Relaxed structures: Pm-3m TbZn(110) on Pnma Cr3C(010)

5 cells of TbZn(110) on 4 of Cr3C(010), with [1-10] along [100]; the film is strained by +3.4% and +0.8% in the plane and −1.3% along its normal. The learned potential PET-MAD placed the film on the substrate, for up to three pairs of terminations. DFT then relaxed up to 6 Å on each side of the interface, with the rest of the substrate held and the rest of the film rigid, and the same atoms of each slab alone.

The interface (32 C, 96 Cr, 25 Tb and 25 Zn atoms), relaxed in r2SCAN+rVV10:
178
Lattice="0 5.187 0 -17.8796 0 0 0 0 38.4" pbc="T T F"
Cr -14.998 2.507 7.434
Cr -10.528 2.507 7.434
Cr -6.058 2.507 7.434
Cr -1.589 2.507 7.434
Cr -14.059 5.1 7.43
Cr -9.589 5.1 7.43
Cr -5.119 5.1 7.43
Cr -0.649 5.1 7.43
C -15.835 0.693 7.459
C -11.365 0.693 7.459
C -6.895 0.693 7.459
C -2.425 0.693 7.459
C -17.693 3.287 7.458
C -13.223 3.287 7.458
C -8.753 3.287 7.458
C -4.283 3.287 7.458
Cr -17.195 1.655 8.448
Cr -12.725 1.655 8.448
Cr -8.255 1.655 8.448
Cr -3.785 1.655 8.448
Cr -16.332 4.248 8.447
Cr -11.862 4.248 8.447
Cr -7.392 4.248 8.447
Cr -2.922 4.248 8.447
Cr -14.932 0.909 9.326
Cr -10.462 0.909 9.326
Cr -5.992 0.909 9.326
Cr -1.522 0.909 9.326
Cr -14.12 3.505 9.329
Cr -9.65 3.505 9.329
Cr -5.18 3.505 9.329
Cr -0.711 3.505 9.329
Cr -17.171 0.158 10.527
Cr -12.701 0.158 10.527
Cr -8.232 0.158 10.527
Cr -3.762 0.158 10.527
Cr -16.352 2.753 10.525
Cr -11.882 2.753 10.525
Cr -7.412 2.753 10.525
Cr -2.942 2.753 10.525
C -13.7 1.926 10.563
C -9.23 1.926 10.563
C -4.761 1.926 10.563
C -0.291 1.926 10.563
C -15.35 4.521 10.565
C -10.88 4.521 10.565
C -6.411 4.521 10.565
C -1.941 4.521 10.565
Cr -14.93 0.904 11.832
Cr -10.46 0.904 11.832
Cr -5.991 0.904 11.832
Cr -1.521 0.904 11.832
Cr -14.124 3.497 11.832
Cr -9.654 3.497 11.832
Cr -5.184 3.497 11.832
Cr -0.714 3.497 11.832
Cr -17.165 1.69 12.559
Cr -12.695 1.69 12.559
Cr -8.226 1.69 12.559
Cr -3.756 1.69 12.559
Cr -16.359 4.283 12.559
Cr -11.889 4.283 12.559
Cr -7.419 4.283 12.559
Cr -2.949 4.283 12.559
C -15.963 0.654 13.835
C -11.493 0.654 13.835
C -7.023 0.654 13.835
C -2.553 0.654 13.835
Cr -14.956 2.464 13.835
Cr -10.486 2.464 13.835
Cr -6.016 2.464 13.835
Cr -1.546 2.464 13.835
C -17.562 3.247 13.835
C -13.092 3.247 13.835
C -8.622 3.247 13.835
C -4.152 3.247 13.835
Cr -14.099 5.058 13.835
Cr -9.629 5.058 13.835
Cr -5.159 5.058 13.835
Cr -0.689 5.058 13.835
Cr -17.161 1.706 15.102
Cr -12.71 1.682 15.087
Cr -8.238 1.674 15.09
Cr -3.749 1.702 15.101
Cr -16.352 4.272 15.101
Cr -11.879 4.27 15.09
Cr -7.404 4.262 15.084
Cr -2.938 4.266 15.101
Cr -14.951 0.93 15.849
Cr -10.478 0.937 15.881
Cr -5.995 0.906 15.859
Cr -1.535 0.919 15.852
Cr -14.145 3.521 15.867
Cr -9.646 3.522 15.879
Cr -5.172 3.514 15.869
Cr -0.698 3.526 15.873
Cr -8.217 0.138 17.112
Cr -17.182 0.171 17.074
Cr -12.755 0.158 17.088
Cr -3.813 0.161 17.059
C -9.222 1.928 17.085
C -13.772 1.979 17.12
C -4.851 1.966 17.11
C -0.296 1.976 17.054
Cr -11.906 2.745 17.113
Cr -7.35 2.712 17.121
Cr -2.947 2.731 17.149
C -6.338 4.536 17.149
C -1.96 4.507 17.083
C -15.324 4.552 17.116
C -10.899 4.566 17.093
Cr -16.301 2.727 17.223
Cr -1.585 0.928 18.297
Cr -9.562 3.551 18.316
Cr -15.031 0.963 18.356
Cr -10.585 1.048 18.439
Cr -5.031 3.532 18.439
Cr -0.685 3.527 18.433
Cr -14.068 3.566 18.45
Cr -6.111 0.94 18.476
Cr -8.411 1.249 19.03
Cr -12.865 1.292 19.01
Cr -4.008 1.404 19.014
Cr -7.27 3.882 19.014
Cr -11.777 3.959 18.968
Cr -17.552 1.459 19.069
Cr -2.883 4.442 19.095
Cr -16.471 4.501 19.052
Zn -14.356 5.08 20.646
Zn -0.568 4.88 20.744
Zn -11.189 0.2 20.942
Zn -4.524 5.052 20.949
Tb -2.135 2.302 20.977
Tb -16.057 2.43 20.95
Zn -7.491 0.04 21.122
Tb -9.48 2.796 21.076
Tb -5.882 2.497 21.202
Tb -12.862 2.665 21.383
Tb -16.625 5.047 23.282
Tb -2.381 4.992 23.403
Zn -0.424 2.489 23.518
Zn -7.691 2.441 23.646
Zn -4.043 2.418 23.619
Tb -13.023 5.133 23.556
Tb -9.446 5.131 23.553
Zn -14.825 2.482 23.671
Zn -11.113 2.486 23.709
Tb -5.894 5.042 23.689
Tb -16.564 2.497 26.027
Tb -12.988 2.497 26.027
Tb -9.412 2.497 26.027
Tb -5.836 2.497 26.027
Tb -2.26 2.497 26.027
Zn -14.776 5.09 26.027
Zn -11.2 5.09 26.027
Zn -7.624 5.09 26.027
Zn -4.048 5.09 26.027
Zn -0.472 5.09 26.027
Zn -14.774 2.496 28.523
Zn -11.198 2.496 28.523
Zn -7.622 2.496 28.523
Zn -4.047 2.496 28.523
Zn -0.471 2.496 28.523
Tb -16.561 5.089 28.491
Tb -12.985 5.089 28.491
Tb -9.409 5.089 28.491
Tb -5.833 5.089 28.491
Tb -2.257 5.089 28.491
Tb -16.567 2.493 30.924
Tb -12.991 2.493 30.924
Tb -9.415 2.493 30.924
Tb -5.839 2.493 30.924
Tb -2.263 2.493 30.924
Zn -14.778 5.085 30.932
Zn -11.202 5.085 30.932
Zn -7.626 5.085 30.932
Zn -4.05 5.085 30.932
Zn -0.474 5.085 30.932

The strained slab of Pm-3m TbZn(110) alone (25 Tb and 25 Zn atoms), relaxed in r2SCAN+rVV10:
50
Lattice="0 5.187 0 -17.8796 0 0 0 0 23.04" pbc="T T F"
Zn -14.68 5.058 6.649
Zn -11.103 5.058 6.649
Zn -7.527 5.058 6.649
Zn -3.952 5.058 6.649
Zn -0.374 5.058 6.649
Tb -16.467 2.464 6.676
Tb -12.891 2.464 6.675
Tb -9.315 2.464 6.675
Tb -5.739 2.464 6.676
Tb -2.163 2.464 6.675
Zn -14.679 2.466 9.038
Zn -11.103 2.465 9.038
Zn -7.527 2.465 9.038
Zn -3.951 2.465 9.038
Zn -0.376 2.465 9.038
Tb -16.467 5.059 9.06
Tb -12.891 5.059 9.059
Tb -9.316 5.058 9.059
Tb -5.74 5.058 9.06
Tb -2.164 5.058 9.058
Tb -16.467 2.466 11.521
Tb -12.891 2.466 11.521
Tb -9.315 2.466 11.521
Tb -5.739 2.466 11.521
Tb -2.164 2.466 11.521
Zn -14.679 5.059 11.521
Zn -11.103 5.059 11.521
Zn -7.527 5.059 11.521
Zn -3.951 5.059 11.521
Zn -0.376 5.059 11.521
Zn -14.678 2.465 14.018
Zn -11.102 2.465 14.018
Zn -7.526 2.465 14.018
Zn -3.95 2.465 14.018
Zn -0.374 2.465 14.018
Tb -16.464 5.058 13.986
Tb -12.888 5.058 13.986
Tb -9.312 5.058 13.986
Tb -5.736 5.058 13.986
Tb -2.16 5.058 13.986
Tb -16.47 2.461 16.419
Tb -12.894 2.461 16.419
Tb -9.318 2.461 16.419
Tb -5.742 2.461 16.419
Tb -2.167 2.461 16.419
Zn -14.681 5.054 16.427
Zn -11.105 5.054 16.427
Zn -7.529 5.054 16.427
Zn -3.953 5.054 16.427
Zn -0.377 5.054 16.427

The interface (32 C, 96 Cr, 25 Tb and 25 Zn atoms), relaxed in r2SCAN+rVV10:
178
Lattice="0 5.187 0 -17.8796 0 0 0 0 38.4" pbc="T T F"
Cr -17.273 1.56 7.323
Cr -12.803 1.56 7.323
Cr -8.333 1.56 7.323
Cr -3.863 1.56 7.323
Cr -16.253 4.159 7.321
Cr -11.783 4.159 7.321
Cr -7.313 4.159 7.321
Cr -2.843 4.159 7.321
Cr -14.951 2.429 8.226
Cr -10.481 2.429 8.226
Cr -6.011 2.429 8.226
Cr -1.541 2.429 8.226
Cr -14.106 5.018 8.226
Cr -9.636 5.018 8.226
Cr -5.166 5.018 8.226
Cr -0.696 5.018 8.226
C -15.874 0.665 8.336
C -11.404 0.665 8.336
C -6.934 0.665 8.336
C -2.464 0.665 8.336
C -17.648 3.258 8.334
C -13.178 3.258 8.334
C -8.708 3.258 8.334
C -4.238 3.258 8.334
Cr -17.205 1.634 9.538
Cr -12.735 1.634 9.538
Cr -8.265 1.634 9.538
Cr -3.795 1.634 9.538
Cr -16.325 4.229 9.542
Cr -11.855 4.229 9.542
Cr -7.385 4.229 9.542
Cr -2.915 4.229 9.542
Cr -14.973 0.919 10.308
Cr -10.503 0.919 10.308
Cr -6.033 0.919 10.308
Cr -1.563 0.919 10.308
Cr -14.081 3.512 10.307
Cr -9.611 3.512 10.307
Cr -5.141 3.512 10.307
Cr -0.671 3.512 10.307
Cr -17.191 0.158 11.591
Cr -12.721 0.158 11.591
Cr -8.252 0.158 11.591
Cr -3.782 0.158 11.591
C -13.728 1.942 11.567
C -9.258 1.942 11.567
C -4.789 1.942 11.567
C -0.319 1.942 11.567
Cr -16.334 2.751 11.593
Cr -11.864 2.751 11.593
Cr -7.394 2.751 11.593
Cr -2.924 2.751 11.593
C -15.323 4.535 11.569
C -10.853 4.535 11.569
C -6.383 4.535 11.569
C -1.913 4.535 11.569
Cr -14.93 0.904 12.857
Cr -10.46 0.904 12.857
Cr -5.991 0.904 12.857
Cr -1.521 0.904 12.857
Cr -14.124 3.497 12.857
Cr -9.654 3.497 12.857
Cr -5.184 3.497 12.857
Cr -0.714 3.497 12.857
Cr -17.165 1.69 13.583
Cr -12.695 1.69 13.583
Cr -8.226 1.69 13.583
Cr -3.756 1.69 13.583
Cr -16.359 4.283 13.583
Cr -11.889 4.283 13.583
Cr -7.419 4.283 13.583
Cr -2.949 4.283 13.583
C -11.488 0.649 14.847
C -7.017 0.648 14.839
Cr -6.016 2.466 14.84
C -8.62 3.235 14.842
C -4.142 3.249 14.847
Cr -9.624 5.043 14.848
Cr -5.145 5.052 14.833
C -16.007 0.651 14.879
C -2.551 0.662 14.86
Cr -14.97 2.45 14.861
Cr -10.498 2.466 14.865
Cr -1.537 2.461 14.863
C -17.548 3.244 14.869
C -13.097 3.247 14.852
Cr -14.126 5.045 14.87
Cr -0.669 5.059 14.867
Cr -12.691 1.672 16.139
Cr -8.223 1.663 16.135
Cr -3.767 1.708 16.147
Cr -11.891 4.283 16.141
Cr -7.415 4.27 16.123
Cr -2.941 4.297 16.132
Cr -17.169 1.721 16.202
Cr -16.364 4.282 16.171
Cr -10.432 0.915 16.842
Cr -5.985 0.936 16.791
Cr -9.56 3.496 16.847
Cr -5.126 3.526 16.823
Cr -14.98 0.932 16.872
Cr -1.542 0.955 16.86
Cr -14.135 3.499 16.854
Cr -0.725 3.528 16.881
C -6.386 4.512 17.937
C -13.624 1.853 18.017
C -15.412 4.526 18.043
C -10.897 4.49 17.963
C -2.068 4.507 18.003
C -9.074 1.887 18.087
Cr -11.885 2.753 18.147
C -4.904 2.03 18.184
C -0.303 1.973 18.195
Cr -7.237 2.678 18.173
Cr -17.199 0.195 18.294
Cr -3.836 0.237 18.267
Cr -3.044 2.793 18.286
Cr -12.58 0.192 18.435
Cr -8.107 0.153 18.396
Cr -16.407 2.82 18.395
Cr -1.824 1.009 19.125
Cr -10.395 0.849 19.201
Cr -14.861 0.877 19.232
Cr -14.149 3.377 19.16
Cr -9.753 3.441 19.155
Cr -6.127 0.846 19.261
Cr -0.638 3.808 19.258
Cr -5.275 3.769 19.38
Zn -2.779 4.297 20.73
Zn -16.458 4.48 20.705
Tb -0.287 1.668 21.035
Tb -4.093 1.74 21.143
Zn -13.364 4.853 21.056
Tb -7.892 2.201 21.198
Tb -11.665 2.288 21.157
Zn -9.508 4.84 21.287
Zn -6.26 4.796 21.47
Tb -15.015 2.151 21.64
Tb -0.726 4.35 23.306
Zn -6.073 1.744 23.666
Zn -2.403 1.762 23.7
Zn -9.7 1.902 23.686
Tb -4.282 4.389 23.68
Tb -15.011 4.592 23.721
Tb -11.459 4.603 23.662
Zn -16.955 1.785 23.792
Zn -13.133 1.958 23.848
Tb -7.907 4.51 23.867
Tb -15.017 1.97 26.169
Tb -11.441 1.97 26.169
Tb -7.865 1.97 26.169
Tb -4.289 1.97 26.169
Tb -0.713 1.97 26.169
Zn -16.805 4.564 26.169
Zn -13.229 4.564 26.169
Zn -9.653 4.564 26.169
Zn -6.077 4.564 26.169
Zn -2.501 4.564 26.169
Tb -15.014 4.562 28.634
Tb -11.438 4.562 28.634
Tb -7.862 4.562 28.634
Tb -4.286 4.562 28.634
Tb -0.71 4.562 28.634
Zn -16.803 1.97 28.666
Zn -13.227 1.97 28.666
Zn -9.651 1.97 28.666
Zn -6.076 1.97 28.666
Zn -2.5 1.97 28.666
Tb -15.02 1.966 31.067
Tb -11.444 1.966 31.067
Tb -7.868 1.966 31.067
Tb -4.292 1.966 31.067
Tb -0.716 1.966 31.067
Zn -16.807 4.558 31.075
Zn -13.231 4.558 31.075
Zn -9.655 4.558 31.075
Zn -6.079 4.558 31.075
Zn -2.503 4.558 31.075

The interface (32 C, 96 Cr, 25 Tb and 25 Zn atoms), relaxed in r2SCAN+rVV10:
178
Lattice="0 5.187 0 -17.8796 0 0 0 0 38.4" pbc="T T F"
Cr -14.657 0.698 7.417
Cr -10.187 0.698 7.417
Cr -5.717 0.698 7.417
Cr -1.247 0.698 7.417
Cr -14.37 3.299 7.426
Cr -9.9 3.299 7.426
Cr -5.431 3.299 7.426
Cr -0.961 3.299 7.426
Cr -17.093 1.71 7.963
Cr -12.623 1.71 7.963
Cr -8.153 1.71 7.963
Cr -3.683 1.71 7.963
Cr -16.424 4.321 7.96
Cr -11.954 4.321 7.96
Cr -7.484 4.321 7.96
Cr -3.014 4.321 7.96
Cr -14.961 2.415 9.218
Cr -10.491 2.415 9.218
Cr -6.021 2.415 9.218
Cr -1.551 2.415 9.218
Cr -14.093 5.006 9.223
Cr -9.623 5.006 9.223
Cr -5.154 5.006 9.223
Cr -0.684 5.006 9.223
C -15.992 0.623 9.269
C -11.522 0.623 9.269
C -7.052 0.623 9.269
C -2.582 0.623 9.269
C -17.522 3.216 9.259
C -13.053 3.216 9.259
C -8.583 3.216 9.259
C -4.113 3.216 9.259
Cr -17.218 1.644 10.494
Cr -12.748 1.644 10.494
Cr -8.278 1.644 10.494
Cr -3.808 1.644 10.494
Cr -16.307 4.236 10.498
Cr -11.837 4.236 10.498
Cr -7.367 4.236 10.498
Cr -2.897 4.236 10.498
Cr -14.971 0.917 11.287
Cr -10.501 0.917 11.287
Cr -6.031 0.917 11.287
Cr -1.561 0.917 11.287
Cr -14.082 3.51 11.289
Cr -9.612 3.51 11.289
Cr -5.142 3.51 11.289
Cr -0.672 3.51 11.289
Cr -17.191 0.129 12.523
Cr -12.721 0.129 12.523
Cr -8.251 0.129 12.523
Cr -3.781 0.129 12.523
C -13.728 1.94 12.523
C -9.258 1.94 12.523
C -4.788 1.94 12.523
C -0.318 1.94 12.523
Cr -16.334 2.723 12.523
Cr -11.864 2.723 12.523
Cr -7.394 2.723 12.523
Cr -2.924 2.723 12.523
C -15.327 4.533 12.523
C -10.857 4.533 12.523
C -6.387 4.533 12.523
C -1.917 4.533 12.523
Cr -14.93 0.904 13.799
Cr -10.46 0.904 13.799
Cr -5.991 0.904 13.799
Cr -1.521 0.904 13.799
Cr -14.124 3.497 13.799
Cr -9.654 3.497 13.799
Cr -5.184 3.497 13.799
Cr -0.714 3.497 13.799
Cr -17.157 1.687 14.508
Cr -12.693 1.68 14.5
Cr -8.204 1.689 14.533
Cr -3.792 1.66 14.511
Cr -7.397 4.25 14.531
Cr -16.358 4.282 14.509
Cr -11.879 4.278 14.507
Cr -2.978 4.293 14.527
C -4.202 3.239 15.749
C -11.473 0.635 15.773
C -7.055 0.629 15.802
C -15.918 0.656 15.774
C -2.547 0.652 15.804
Cr -10.464 2.438 15.764
Cr -14.935 2.475 15.823
Cr -1.571 2.467 15.811
C -17.588 3.244 15.776
C -13.097 3.247 15.763
C -8.605 3.223 15.814
Cr -14.071 5.066 15.841
Cr -9.593 5.064 15.818
Cr -0.698 5.06 15.814
Cr -6.025 2.411 15.945
Cr -5.218 5.017 15.945
Cr -17.133 1.678 17.007
Cr -12.682 1.705 17.006
Cr -3.816 1.672 17.02
Cr -11.879 4.24 17.038
Cr -16.346 4.257 17.009
Cr -2.994 4.258 17.041
Cr -8.234 1.674 17.115
Cr -7.403 4.254 17.083
Cr -14.963 0.952 17.85
Cr -10.57 0.967 17.81
Cr -9.688 3.488 17.782
Cr -0.698 3.508 17.815
Cr -1.546 0.919 17.868
Cr -14.133 3.492 17.982
Cr -5.251 3.513 18.201
Cr -6.081 0.959 18.28
C -0.149 1.898 18.796
Cr -12.833 0.017 18.927
C -13.539 1.845 18.867
C -4.498 1.839 18.895
Cr -2.806 2.749 18.947
C -1.905 4.514 18.936
C -15.443 4.584 18.883
C -10.895 4.567 18.927
Cr -8.67 0.035 18.954
Cr -17.267 0.057 18.977
C -9.362 1.939 19.029
C -6.788 4.541 19.047
Cr -3.7 0.05 19.071
Cr -11.815 2.819 19.107
Cr -16.369 2.862 19.096
Cr -7.55 2.781 19.191
Zn -9.567 3.455 20.791
Zn -5.635 4.093 20.808
Tb -14.886 1.005 20.924
Tb -11.124 0.792 21.022
Tb -0.806 1.453 21.071
Zn -13.257 3.668 21.096
Zn -2.583 4.103 21.217
Tb -7.731 0.884 21.272
Tb -4.374 1.589 21.313
Zn -17.003 4.032 21.326
Tb -7.878 3.568 23.447
Zn -16.818 0.926 23.514
Tb -11.425 3.514 23.487
Zn -13.186 0.912 23.57
Tb -15.059 3.587 23.613
Zn -9.653 0.914 23.682
Zn -6.115 1.09 23.748
Zn -2.513 1.078 23.664
Tb -0.816 3.707 23.712
Tb -4.371 3.833 23.657
Tb -15.034 1.128 26.074
Tb -11.458 1.128 26.074
Tb -7.882 1.128 26.074
Tb -4.306 1.128 26.074
Tb -0.731 1.128 26.074
Zn -16.822 3.721 26.074
Zn -13.246 3.721 26.074
Zn -9.67 3.721 26.074
Zn -6.094 3.721 26.074
Zn -2.518 3.721 26.074
Tb -15.031 3.72 28.539
Tb -11.455 3.72 28.539
Tb -7.879 3.72 28.539
Tb -4.303 3.72 28.539
Tb -0.727 3.72 28.539
Zn -16.82 1.127 28.57
Zn -13.245 1.127 28.57
Zn -9.669 1.127 28.57
Zn -6.093 1.127 28.57
Zn -2.517 1.127 28.57
Tb -15.037 1.123 30.972
Tb -11.461 1.123 30.972
Tb -7.885 1.123 30.972
Tb -4.309 1.123 30.972
Tb -0.734 1.123 30.972
Zn -16.824 3.716 30.979
Zn -13.248 3.716 30.979
Zn -9.672 3.716 30.979
Zn -6.096 3.716 30.979
Zn -2.52 3.716 30.979
